Relaxed structures: P63mc MgTe(11-20) on I-42d CuInSe2(101)

2 cells of MgTe(11-20) on 3 of CuInSe2(101), with [0001] along [11-1]; the film is strained by +0.5% and −4.5% in the plane and +1.9% along its normal. The learned potential PET-MAD placed the film on the substrate, for up to three pairs of terminations. DFT then relaxed up to 6 Å on each side of the interface, with the rest of the substrate held and the rest of the film rigid, and the same atoms of each slab alone.

The interface (30 Cu, 30 In, 32 Mg, 60 Se and 32 Te atoms), relaxed in r2SCAN+rVV10:
184
Lattice="-2.893 6.4874 0 -14.4651 -6.4874 0 0 0 57.6" pbc="T T F"
Se -12.857 -4.429 7.204
Se -9.964 2.059 7.204
Se -4.178 2.059 7.204
Cu -14.464 -5.808 7.978
Cu -11.571 0.68 7.978
Cu -5.785 0.68 7.978
Cu -14.17 -3.112 8.573
Cu -8.384 -3.112 8.573
Cu -5.491 3.376 8.573
Se -13.161 -0.758 8.752
Se -7.375 -0.758 8.752
Se -4.482 5.729 8.752
In -11.69 -5.101 9.396
In -8.797 1.387 9.396
In -3.011 1.387 9.396
Se -15.82 -3.203 10.211
Se -10.034 -3.203 10.211
Se -7.141 3.284 10.211
In -11.594 -1.179 10.8
In -5.808 -1.179 10.8
In -2.915 5.309 10.8
Se -13.01 -5.686 11.602
Se -10.117 0.802 11.602
Se -4.331 0.802 11.602
Cu -14.465 -3.834 12.094
Cu -8.679 -3.834 12.094
Cu -5.786 2.654 12.094
Se -13.193 -1.889 12.742
Se -7.407 -1.889 12.742
Se -4.514 4.598 12.742
Cu -14.465 0.055 13.389
Cu -8.679 0.055 13.389
Cu -2.893 0.055 13.389
Se -13.019 1.922 13.88
Se -7.233 1.922 13.88
Se -1.447 1.921 13.88
In -11.572 -2.544 14.684
In -5.786 -2.544 14.684
In -2.893 3.944 14.684
Se -15.737 -0.599 15.331
Se -9.951 -0.599 15.331
Se -4.165 -0.599 15.331
In -14.465 -5.142 15.978
In -11.572 1.345 15.978
In -5.786 1.345 15.978
Se -13.019 -3.12 16.782
Se -7.233 -3.12 16.782
Se -4.34 3.368 16.782
Cu -14.465 -1.253 17.273
Cu -8.679 -1.253 17.273
Cu -2.893 -1.253 17.273
Se -13.193 0.691 17.921
Se -7.407 0.691 17.921
Se -1.621 0.691 17.921
Cu -11.572 -3.852 18.568
Cu -8.679 2.635 18.568
Cu -2.893 2.635 18.568
Se -15.912 -1.986 19.059
Se -10.126 -1.986 19.059
Se -7.233 4.502 19.059
In -14.465 -6.451 19.863
In -11.572 0.037 19.863
In -5.786 0.037 19.863
Se -12.844 -4.506 20.51
Se -9.951 1.981 20.51
Se -4.165 1.981 20.51
In -14.465 -2.562 21.157
In -8.679 -2.562 21.157
In -5.786 3.926 21.157
Se -13.019 -0.54 21.961
Se -7.233 -0.54 21.961
Se -1.447 -0.54 21.961
Cu -11.572 -5.16 22.452
Cu -8.679 1.327 22.452
Cu -2.893 1.327 22.452
Se -10.3 -3.216 23.099
Se -7.407 3.271 23.099
Se -1.621 3.271 23.099
Cu -11.572 -1.272 23.747
Cu -5.786 -1.272 23.747
Cu -2.893 5.216 23.747
Se -15.912 0.595 24.238
Se -10.126 0.595 24.238
Se -4.34 0.595 24.238
In -14.465 -3.87 25.041
In -8.679 -3.87 25.041
In -5.786 2.617 25.041
Se -12.844 -1.926 25.689
Se -7.058 -1.926 25.689
Se -4.165 4.561 25.689
In -14.465 0.018 26.336
In -8.679 0.018 26.336
In -2.893 0.018 26.336
Se -10.116 -4.476 27.13
Se -7.221 2.046 27.128
Se -1.426 2.017 27.185
Cu -11.591 -2.648 27.618
Cu -5.761 -2.564 27.618
Cu -2.857 3.91 27.619
Se -10.337 -0.686 28.232
Se -16.072 -0.601 28.256
Se -4.505 -0.631 28.301
Cu -5.802 1.319 28.927
Cu -11.656 1.21 28.959
Cu -14.544 -5.223 29.081
Se -10.166 3.099 29.294
Se -12.989 -3.395 29.442
Se -4.336 3.202 29.399
In -14.103 -1.097 29.935
In -8.688 -1.368 30.142
In -5.907 5.096 30.306
Se -7.044 0.492 30.777
Se -12.677 0.721 31.058
Se -1.529 0.733 31.065
In -8.755 2.334 31.309
In -2.819 3.007 31.496
In -11.526 -3.909 31.567
Se -15.827 -1.322 31.802
Se -10.19 -1.777 32.229
Se -7.19 4.143 32.334
Mg -0.829 0.153 33.553
Te -13.37 -4.278 33.784
Te -10.051 1.795 33.835
Mg -8.353 -2.194 34.056
Mg -15.099 -2.077 34.125
Te -3.53 3.91 34.112
Mg -7.275 2.233 34.306
Te -6.417 -0.324 34.374
Mg -11.025 0.054 35.984
Te -13.812 -0.495 36.056
Te -2.358 0.628 36.097
Mg -11.96 -4.41 36.227
Te -9.973 -2.488 36.297
Mg -4.759 -0.832 36.436
Mg -3.834 2.889 36.665
Te -6.561 3.142 36.775
Te -10.348 1.194 38.481
Te -13.434 -4.21 38.573
Mg -8.392 -2.689 38.579
Mg -14.476 -1.643 38.557
Mg -1.095 0.462 38.583
Te -6.331 -0.854 38.742
Mg -7.619 1.566 38.738
Te -2.765 4.458 38.657
Mg -11.952 -4.365 40.94
Te -9.858 -2.549 40.94
Mg -4.719 -1.121 40.94
Te -13.734 -0.394 40.938
Mg -10.982 -0.037 40.938
Te -2.625 0.695 40.94
Te -6.501 2.849 40.938
Mg -3.749 3.206 40.938
Te -13.474 -4.171 43.261
Mg -8.336 -2.743 43.261
Mg -14.598 -1.659 43.259
Te -6.242 -0.927 43.261
Mg -1.103 0.5 43.261
Te -10.117 1.228 43.259
Mg -7.365 1.585 43.259
Te -2.885 4.471 43.259
Mg -11.952 -4.365 45.581
Te -9.858 -2.549 45.581
Mg -4.719 -1.121 45.581
Te -13.734 -0.394 45.579
Mg -10.982 -0.037 45.579
Te -2.625 0.695 45.581
Te -6.501 2.849 45.579
Mg -3.749 3.206 45.579
Te -13.467 -4.142 47.889
Te -6.234 -0.898 47.889
Te -10.146 1.238 47.889
Te -2.913 4.481 47.889
Mg -8.382 -2.704 47.974
Mg -14.603 -1.599 47.972
Mg -1.149 0.54 47.974
Mg -7.37 1.645 47.972
Mg -11.406 -4.463 49.694
Mg -4.174 -1.22 49.694
Mg -11.278 -0.514 49.7
Mg -4.046 2.73 49.7
Te -9.648 -2.54 50.422
Te -13.884 -0.541 50.419
Te -2.416 0.703 50.422
Te -6.652 2.703 50.419

The strained slab of P63mc MgTe(11-20) alone (32 Mg and 32 Te atoms), relaxed in r2SCAN+rVV10:
64
Lattice="-2.893 6.4874 0 -14.4651 -6.4874 0 0 0 30.24" pbc="T T F"
Te -13.251 -4.193 6.794
Te -6.019 -0.946 6.795
Te -10.258 1.051 6.796
Te -3.026 4.294 6.795
Mg -7.765 -2.873 7.544
Mg -14.889 -2.179 7.537
Mg -0.533 0.368 7.544
Mg -7.657 1.068 7.536
Mg -11.959 -4.354 9.226
Mg -4.727 -1.11 9.226
Mg -10.994 -0.024 9.226
Mg -3.761 3.219 9.227
Te -9.819 -2.546 9.356
Te -13.765 -0.427 9.354
Te -2.587 0.697 9.356
Te -6.532 2.818 9.355
Te -13.439 -4.186 11.615
Te -6.207 -0.942 11.615
Te -10.131 1.193 11.615
Te -2.898 4.437 11.615
Mg -8.311 -2.754 11.682
Mg -14.611 -1.69 11.68
Mg -1.078 0.489 11.682
Mg -7.379 1.554 11.681
Mg -11.951 -4.369 13.964
Te -9.857 -2.553 13.964
Mg -4.718 -1.125 13.964
Te -13.733 -0.398 13.962
Mg -10.98 -0.041 13.962
Te -2.624 0.691 13.964
Te -6.5 2.845 13.962
Mg -3.748 3.202 13.962
Te -13.473 -4.175 16.285
Mg -8.334 -2.747 16.285
Mg -14.597 -1.663 16.283
Te -6.241 -0.931 16.285
Mg -1.102 0.496 16.285
Te -10.116 1.223 16.283
Mg -7.364 1.58 16.283
Te -2.884 4.467 16.283
Mg -11.951 -4.369 18.605
Te -9.857 -2.553 18.605
Mg -4.718 -1.125 18.605
Te -13.733 -0.398 18.604
Mg -10.98 -0.041 18.604
Te -2.624 0.691 18.605
Te -6.5 2.845 18.604
Mg -3.748 3.202 18.604
Te -13.466 -4.146 20.913
Te -6.233 -0.902 20.913
Te -10.144 1.234 20.913
Te -2.912 4.477 20.913
Mg -8.38 -2.708 20.998
Mg -14.602 -1.603 20.996
Mg -1.148 0.536 20.998
Mg -7.369 1.641 20.996
Mg -11.405 -4.468 22.719
Mg -4.173 -1.224 22.719
Mg -11.277 -0.518 22.724
Mg -4.044 2.726 22.724
Te -9.647 -2.544 23.446
Te -13.883 -0.545 23.443
Te -2.415 0.699 23.446
Te -6.65 2.699 23.443

The interface (30 Cu, 30 In, 32 Mg, 60 Se and 32 Te atoms), relaxed in r2SCAN+rVV10:
184
Lattice="-2.893 6.4874 0 -14.4651 -6.4874 0 0 0 57.6" pbc="T T F"
Se -13.08 -0.687 7.134
Se -7.294 -0.687 7.134
Se -4.401 5.8 7.134
Se -15.65 -3.128 8.302
Se -9.864 -3.128 8.302
Se -6.971 3.359 8.302
In -14.028 1.174 8.51
In -8.242 1.174 8.51
In -2.456 1.174 8.51
In -11.549 -1.331 9.077
In -5.763 -1.331 9.077
In -2.87 5.156 9.077
Se -13.145 -5.708 10.037
Se -10.252 0.78 10.037
Se -4.466 0.78 10.037
Cu -14.609 -3.773 10.359
Cu -8.823 -3.773 10.359
Cu -5.93 2.715 10.359
Se -13.173 -1.92 11.072
Se -7.387 -1.92 11.072
Se -4.494 4.567 11.072
Cu -14.447 0.029 11.701
Cu -8.661 0.029 11.701
Cu -2.875 0.029 11.701
Se -13.031 1.921 12.228
Se -7.245 1.921 12.228
Se -1.458 1.921 12.228
In -11.572 -2.544 13.023
In -5.786 -2.544 13.023
In -2.893 3.944 13.023
Se -15.737 -0.599 13.67
Se -9.951 -0.599 13.67
Se -4.165 -0.599 13.67
In -14.465 -5.142 14.318
In -11.572 1.345 14.318
In -5.786 1.345 14.318
Se -13.019 -3.12 15.121
Se -7.233 -3.12 15.121
Se -4.34 3.368 15.121
Cu -14.465 -1.253 15.612
Cu -8.679 -1.253 15.612
Cu -2.893 -1.253 15.612
Se -13.193 0.691 16.26
Se -7.407 0.691 16.26
Se -1.621 0.691 16.26
Cu -11.572 -3.852 16.907
Cu -8.679 2.635 16.907
Cu -2.893 2.635 16.907
Se -15.912 -1.986 17.398
Se -10.126 -1.986 17.398
Se -7.233 4.502 17.398
In -14.465 -6.451 18.202
In -11.572 0.037 18.202
In -5.786 0.037 18.202
Se -12.844 -4.506 18.849
Se -9.951 1.981 18.849
Se -4.165 1.981 18.849
In -14.465 -2.562 19.497
In -8.679 -2.562 19.497
In -5.786 3.926 19.497
Se -13.019 -0.54 20.3
Se -7.233 -0.54 20.3
Se -1.447 -0.54 20.3
Cu -11.572 -5.16 20.791
Cu -8.679 1.327 20.791
Cu -2.893 1.327 20.791
Se -10.3 -3.216 21.439
Se -7.407 3.271 21.439
Se -1.621 3.271 21.439
Cu -11.572 -1.272 22.086
Cu -5.786 -1.272 22.086
Cu -2.893 5.216 22.086
Se -15.912 0.595 22.577
Se -10.126 0.595 22.577
Se -4.34 0.595 22.577
In -14.465 -3.87 23.381
In -8.679 -3.87 23.381
In -5.786 2.617 23.381
Se -12.844 -1.926 24.028
Se -7.058 -1.926 24.028
Se -4.165 4.561 24.028
In -14.465 0.018 24.675
In -8.679 0.018 24.675
In -2.893 0.018 24.675
Se -10.126 -4.447 25.479
Se -7.233 2.041 25.479
Se -1.447 2.041 25.479
Cu -11.572 -2.58 25.97
Cu -5.786 -2.58 25.97
Cu -2.893 3.907 25.97
Se -16.086 -0.636 26.617
Se -10.3 -0.636 26.617
Se -4.514 -0.636 26.617
Cu -11.562 1.307 27.24
Cu -14.463 -5.186 27.261
Cu -5.759 1.334 27.254
Se -13.063 -3.276 27.695
Se -10.11 3.148 27.761
Se -4.294 3.152 27.809
In -8.615 -1.273 28.503
In -5.76 5.174 28.522
In -14.554 -1.338 28.627
Se -12.895 0.63 29.126
Se -7.058 0.689 29.195
Se -1.316 0.683 29.179
In -11.441 -3.768 29.68
In -8.748 2.567 29.928
In -2.979 2.523 30.015
Se -4.323 -1.908 30.613
Se -10.059 -1.766 30.612
Cu -14.059 -6.14 30.742
Se -16.054 -1.821 30.746
Cu -11.301 0.211 30.762
Cu -5.506 0.186 30.88
Se -13.046 -4.202 31.574
Se -10.314 1.982 31.905
Cu -8.352 -2.374 32.101
Se -4.264 1.706 32.138
Cu -6.005 3.222 32.111
Cu -14.483 -2.482 32.447
Te -13.779 -0.299 33.743
Te -7.696 -0.812 33.917
Mg -4.956 -0.263 33.957
Mg -8.889 1.66 34.034
Mg -12.52 -4.528 34.075
Te -0.872 1.935 34.084
Te -6.998 3.632 34.376
Mg -15.749 -1.939 34.758
Te -11.372 -2.902 36.108
Mg -8.616 -2.291 36.154
Mg -12.461 -0.345 36.2
Te -10.485 1.615 36.299
Te -4.265 0.682 36.488
Mg -5.35 3.195 36.52
Mg -1.534 1.052 36.582
Te -3.246 5.013 36.557
Mg -12.138 -3.941 38.603
Te -7.933 -1.112 38.611
Te -13.929 -0.001 38.586
Mg -8.993 1.446 38.646
Mg -5.194 -0.688 38.716
Te -14.914 -4.235 38.798
Mg -16.078 -1.733 38.791
Te -6.925 3.295 38.785
Te -11.437 -2.69 41.014
Mg -8.685 -2.333 41.014
Mg -12.548 -0.174 41.016
Te -4.204 0.553 41.014
Mg -1.452 0.911 41.014
Te -10.454 1.643 41.016
Mg -5.315 3.07 41.016
Te -3.222 4.886 41.016
Te -15.053 -4.312 43.334
Mg -12.301 -3.955 43.334
Mg -16.164 -1.795 43.336
Te -7.821 -1.068 43.334
Mg -5.068 -0.711 43.334
Te -14.07 0.021 43.336
Mg -8.932 1.448 43.336
Te -6.838 3.265 43.336
Te -11.437 -2.69 45.655
Mg -8.685 -2.333 45.655
Mg -12.548 -0.174 45.657
Te -4.204 0.553 45.655
Mg -1.452 0.911 45.655
Te -10.454 1.643 45.657
Mg -5.315 3.07 45.657
Te -3.222 4.886 45.657
Te -15.081 -4.302 47.965
Mg -12.306 -3.895 48.048
Mg -16.21 -1.756 48.05
Te -7.849 -1.058 47.965
Mg -5.074 -0.651 48.048
Te -14.063 0.05 47.964
Mg -8.978 1.488 48.05
Te -6.831 3.294 47.964
Mg -8.981 -2.81 49.776
Mg -12.002 -0.272 49.77
Mg -1.749 0.434 49.776
Mg -4.77 2.972 49.77
Te -11.587 -2.837 50.494
Te -4.355 0.407 50.494
Te -10.245 1.651 50.497
Te -3.012 4.895 50.497
